Relaxed structures: Fd-3m PrMg2(110) on Fm-3m Cu(110)

1 cell of PrMg2(110) on 6 of Cu(110), with [1-10] along [1-1-1]; the film is strained by +0.6% and +0.6% in the plane and −0.4% along its normal. The learned potential PET-MAD placed the film on the substrate, for up to three pairs of terminations. DFT then relaxed up to 6 Å on each side of the interface, with the rest of the substrate held and the rest of the film rigid, and the same atoms of each slab alone.

The interface (60 Cu, 16 Mg and 8 Pr atoms), relaxed in r2SCAN+rVV10:
84
Lattice="5.0479 3.5694 0 -5.0479 7.1388 0 0 0 38.4" pbc="T T F"
Cu -1.258 1.783 7.495
Cu 1.266 1.783 7.495
Cu -3.782 5.352 7.495
Cu -1.258 5.352 7.495
Cu 1.266 5.352 7.495
Cu -1.258 8.921 7.495
Cu -2.52 3.568 8.63
Cu 0.004 3.568 8.63
Cu 2.528 3.568 8.63
Cu -5.044 7.137 8.63
Cu -2.52 7.137 8.63
Cu 0.004 7.137 8.63
Cu -1.257 1.785 9.928
Cu 1.267 1.785 9.928
Cu -3.781 5.354 9.928
Cu -1.257 5.354 9.928
Cu 1.267 5.354 9.928
Cu -1.257 8.924 9.928
Cu 0.001 0 11.163
Cu -2.523 3.569 11.163
Cu 0.001 3.569 11.163
Cu 2.525 3.569 11.163
Cu -2.523 7.139 11.163
Cu 0.001 7.139 11.163
Cu -1.262 1.785 12.401
Cu 1.262 1.785 12.401
Cu -3.786 5.354 12.401
Cu -1.262 5.354 12.401
Cu 1.262 5.354 12.401
Cu -1.262 8.924 12.401
Cu -2.527 3.575 13.636
Cu 0.001 3.563 13.636
Cu 2.525 3.56 13.664
Cu 5.042 3.567 13.671
Cu -2.52 7.142 13.671
Cu -0.003 7.148 13.664
Cu 1.272 1.774 14.91
Cu -1.26 5.35 14.902
Cu 1.26 5.354 14.887
Cu 3.779 5.358 14.902
Cu 1.248 8.934 14.91
Cu -1.264 8.924 14.961
Cu 0.03 3.562 16.097
Cu 2.487 7.146 16.097
Cu -0.009 0.022 16.181
Cu 2.548 3.578 16.173
Cu -2.521 7.117 16.181
Cu -0.03 7.13 16.173
Cu 1.338 1.784 17.428
Cu -1.232 1.896 17.394
Cu -1.299 5.242 17.394
Cu 1.258 5.354 17.378
Cu 1.178 8.924 17.428
Cu -1.266 8.924 17.581
Cu 0.117 3.568 18.562
Cu 2.642 3.746 18.643
Cu -0.126 6.962 18.642
Cu 2.398 7.14 18.562
Cu -0.013 0.183 18.681
Cu -2.519 6.955 18.681
Mg 1.257 5.354 20.279
Pr 1.796 1.831 20.524
Pr 0.719 8.876 20.523
Mg -1.267 3.57 20.67
Mg 3.768 4.365 21.763
Mg -1.254 6.343 21.764
Pr 0.624 3.628 23.466
Mg -3.791 7.139 23.488
Pr 1.89 7.081 23.467
Mg -1.266 8.924 23.485
Mg 3.787 4.462 24.937
Mg -1.273 6.248 24.938
Pr 1.877 1.793 26.521
Mg -1.266 3.57 26.494
Mg 1.258 5.352 26.496
Pr 0.634 8.919 26.524
Mg 3.769 4.475 28.026
Mg -1.257 6.231 28.029
Pr 0.619 3.584 29.545
Pr 1.883 7.126 29.539
Mg -3.795 7.133 29.577
Mg -1.276 8.923 29.577
Mg 3.691 4.582 31.028
Mg -1.191 6.126 31.031

The strained slab of Fd-3m PrMg2(110) alone (16 Mg and 8 Pr atoms), relaxed in r2SCAN+rVV10:
24
Lattice="5.0479 3.5694 0 -5.0479 7.1388 0 0 0 24" pbc="T T F"
Mg -1.266 3.566 6.75
Mg 1.259 5.351 6.749
Pr 1.837 1.852 6.876
Pr 0.679 8.847 6.875
Mg 3.819 4.406 8.072
Mg -1.302 6.295 8.073
Pr 0.617 3.583 9.649
Pr 1.9 7.12 9.649
Mg -3.789 7.136 9.708
Mg -1.265 8.92 9.708
Mg 3.78 4.465 11.188
Mg -1.26 6.239 11.19
Pr 1.881 1.79 12.748
Mg -1.263 3.567 12.722
Mg 1.261 5.349 12.724
Pr 0.638 8.916 12.752
Mg 3.773 4.473 14.254
Mg -1.253 6.229 14.257
Pr 0.623 3.581 15.773
Mg -3.791 7.131 15.805
Pr 1.886 7.123 15.767
Mg -1.273 8.92 15.805
Mg 3.694 4.579 17.256
Mg -1.187 6.123 17.259

The interface (60 Cu, 16 Mg and 8 Pr atoms), relaxed in r2SCAN+rVV10:
84
Lattice="5.0479 3.5694 0 -5.0479 7.1388 0 0 0 38.4" pbc="T T F"
Cu -1.258 1.783 7.262
Cu 1.266 1.783 7.262
Cu -3.782 5.352 7.262
Cu -1.258 5.352 7.262
Cu 1.266 5.352 7.262
Cu -1.258 8.921 7.262
Cu -2.52 3.568 8.397
Cu 0.004 3.568 8.397
Cu 2.528 3.568 8.397
Cu -5.044 7.137 8.397
Cu -2.52 7.137 8.397
Cu 0.004 7.137 8.397
Cu -1.257 1.785 9.694
Cu 1.267 1.785 9.694
Cu -3.781 5.354 9.694
Cu -1.257 5.354 9.694
Cu 1.267 5.354 9.694
Cu -1.257 8.924 9.694
Cu 0.001 0 10.93
Cu -2.523 3.569 10.93
Cu 0.001 3.569 10.93
Cu 2.525 3.569 10.93
Cu -2.523 7.139 10.93
Cu 0.001 7.139 10.93
Cu -1.262 1.785 12.168
Cu 1.262 1.785 12.168
Cu -3.786 5.354 12.168
Cu -1.262 5.354 12.168
Cu 1.262 5.354 12.168
Cu -1.262 8.924 12.168
Cu 0.011 0.012 13.411
Cu -0.004 3.564 13.444
Cu 2.527 3.568 13.429
Cu 0.007 7.13 13.42
Cu 2.525 7.126 13.412
Cu -2.51 7.15 13.425
Cu -3.765 5.371 14.643
Cu 1.277 1.794 14.69
Cu 1.255 5.318 14.706
Cu 3.788 5.337 14.682
Cu -1.256 5.35 14.703
Cu -1.236 8.947 14.679
Cu 0.034 7.144 15.887
Cu 2.53 7.113 15.859
Cu -5.018 7.154 15.902
Cu -2.46 7.182 15.924
Cu -0.015 3.543 15.982
Cu 2.515 3.557 15.958
Cu -3.702 5.43 17.078
Cu 1.278 1.752 17.221
Cu 3.801 5.258 17.22
Cu -1.222 8.999 17.21
Cu 1.27 5.306 17.29
Cu -1.206 5.371 17.267
Cu -2.417 3.514 18.242
Cu 0.088 7.256 18.279
Cu 0.046 3.442 18.52
Cu 2.473 3.499 18.526
Cu -5.018 7.144 18.465
Cu -2.4 7.248 18.457
Mg -3.446 5.19 19.616
Mg -1.201 9.117 20.265
Pr -0.373 5.626 20.497
Pr 3.294 5.561 20.501
Mg -3.765 7.715 20.701
Mg 1.406 3.075 22.08
Mg 1.305 8.351 22.317
Pr -1.856 7.508 23.621
Mg -1.137 3.901 23.657
Pr 4.545 3.894 23.703
Mg 1.377 5.666 23.672
Mg 1.372 3.014 25.21
Mg 1.374 8.369 25.212
Mg -3.671 7.456 26.73
Mg -1.137 9.248 26.733
Pr -0.555 5.734 26.84
Pr 3.274 5.676 26.756
Mg 1.415 2.956 28.246
Mg 1.364 8.367 28.372
Pr -1.757 7.424 29.679
Mg -1.1 3.827 29.774
Pr 4.537 3.89 29.752
Mg 1.413 5.611 29.776
Mg 1.504 2.82 31.221

The strained slab of Fd-3m PrMg2(110) alone (16 Mg and 8 Pr atoms), relaxed in r2SCAN+rVV10:
24
Lattice="5.0479 3.5694 0 -5.0479 7.1388 0 0 0 25.6" pbc="T T F"
Mg 1.513 8.203 6.805
Mg -3.62 7.429 8.207
Mg -1.094 9.215 8.208
Pr -0.494 5.688 8.283
Pr 3.328 5.634 8.432
Mg 1.42 2.982 9.674
Mg 1.443 8.303 9.782
Pr 4.579 3.873 11.241
Pr -1.719 7.422 11.205
Mg -1.084 3.879 11.287
Mg 1.41 5.643 11.288
Mg 1.421 2.985 12.789
Mg 1.423 8.339 12.791
Pr 3.323 5.646 14.335
Mg -3.623 7.426 14.309
Mg -1.088 9.218 14.312
Pr -0.506 5.704 14.419
Mg 1.464 2.926 15.825
Mg 1.413 8.338 15.95
Pr 4.586 3.86 17.331
Pr -1.708 7.394 17.258
Mg -1.051 3.798 17.354
Mg 1.462 5.582 17.355
Mg 1.553 2.79 18.8

The interface (60 Cu, 16 Mg and 8 Pr atoms), relaxed in r2SCAN+rVV10:
84
Lattice="5.0479 3.5694 0 -5.0479 7.1388 0 0 0 35.84" pbc="T T F"
Cu -1.258 1.783 6.596
Cu 1.266 1.783 6.596
Cu -3.782 5.352 6.596
Cu -1.258 5.352 6.596
Cu 1.266 5.352 6.596
Cu -1.258 8.921 6.596
Cu -2.52 3.568 7.731
Cu 0.004 3.568 7.731
Cu 2.528 3.568 7.731
Cu -5.044 7.137 7.731
Cu -2.52 7.137 7.731
Cu 0.004 7.137 7.731
Cu -1.257 1.785 9.028
Cu 1.267 1.785 9.028
Cu -3.781 5.354 9.028
Cu -1.257 5.354 9.028
Cu 1.267 5.354 9.028
Cu -1.257 8.924 9.028
Cu 0.001 0 10.263
Cu -2.523 3.569 10.263
Cu 0.001 3.569 10.263
Cu 2.525 3.569 10.263
Cu -2.523 7.139 10.263
Cu 0.001 7.139 10.263
Cu -1.262 1.785 11.502
Cu 1.262 1.785 11.502
Cu -3.786 5.354 11.502
Cu -1.262 5.354 11.502
Cu 1.262 5.354 11.502
Cu -1.262 8.924 11.502
Cu -2.52 7.139 12.749
Cu -0.006 7.138 12.748
Cu 0.001 0.007 12.755
Cu -0.002 3.563 12.766
Cu 2.524 3.575 12.765
Cu 2.521 7.131 12.755
Cu 1.268 1.791 14.009
Cu -1.261 5.336 14.022
Cu 1.252 5.347 14.009
Cu 3.784 5.354 14.043
Cu -1.266 8.941 14.021
Cu 1.26 8.923 14
Cu -0.003 0.006 15.25
Cu -2.517 7.126 15.221
Cu -0.012 7.15 15.221
Cu -0.001 3.542 15.296
Cu 2.52 3.596 15.296
Cu 2.522 7.131 15.25
Cu 1.257 1.791 16.498
Cu 1.26 5.346 16.497
Cu 1.26 8.923 16.508
Cu -1.189 5.301 16.553
Cu 3.783 5.353 16.63
Cu -1.341 8.975 16.552
Cu -2.511 3.618 17.716
Cu -2.46 6.997 17.654
Cu -0.069 7.281 17.653
Cu -0.021 10.656 17.716
Cu 0 3.512 17.938
Cu 2.515 3.623 17.937
Mg 1.474 1.43 19.048
Mg 1.038 5.705 19.047
Mg 3.78 5.352 19.791
Pr -2 5.316 20.041
Pr -0.538 8.957 20.041
Mg 1.255 3.567 20.678
Mg 1.288 6.271 21.877
Mg -3.823 8.001 21.877
Mg -1.268 7.135 23.346
Mg 1.256 8.92 23.329
Pr -0.662 3.519 23.407
Pr 3.176 3.612 23.404
Mg 1.256 6.242 24.897
Mg -3.79 8.027 24.898
Mg 1.255 3.566 26.382
Mg 3.779 5.349 26.384
Pr -1.857 5.285 26.502
Pr -0.688 8.987 26.507
Mg 1.214 0.943 28.011
Mg 1.298 6.185 28.012
Pr 3.195 3.494 29.242
Pr -0.688 3.632 29.246
Mg 1.247 8.921 29.35
Mg -1.271 7.129 29.351

The strained slab of Fd-3m PrMg2(110) alone (16 Mg and 8 Pr atoms), relaxed in r2SCAN+rVV10:
24
Lattice="5.0479 3.5694 0 -5.0479 7.1388 0 0 0 24" pbc="T T F"
Mg 1.115 6.436 6.759
Mg -3.654 7.83 6.758
Mg 1.256 3.563 8.126
Mg 3.78 5.348 8.126
Pr -1.885 5.326 8.386
Pr -0.651 8.938 8.389
Mg 1.25 0.897 9.756
Mg 1.266 6.228 9.755
Pr -0.596 3.509 11.229
Pr 3.115 3.615 11.222
Mg -1.264 7.131 11.336
Mg 1.259 8.916 11.336
Mg 1.263 6.237 12.805
Mg -3.783 8.022 12.806
Mg 1.262 3.561 14.29
Mg 3.785 5.344 14.292
Pr -1.85 5.28 14.41
Pr -0.682 8.982 14.415
Mg 1.221 0.938 15.919
Mg 1.304 6.179 15.921
Pr 3.201 3.489 17.151
Pr -0.681 3.627 17.154
Mg -1.264 7.124 17.26
Mg 1.253 8.916 17.258
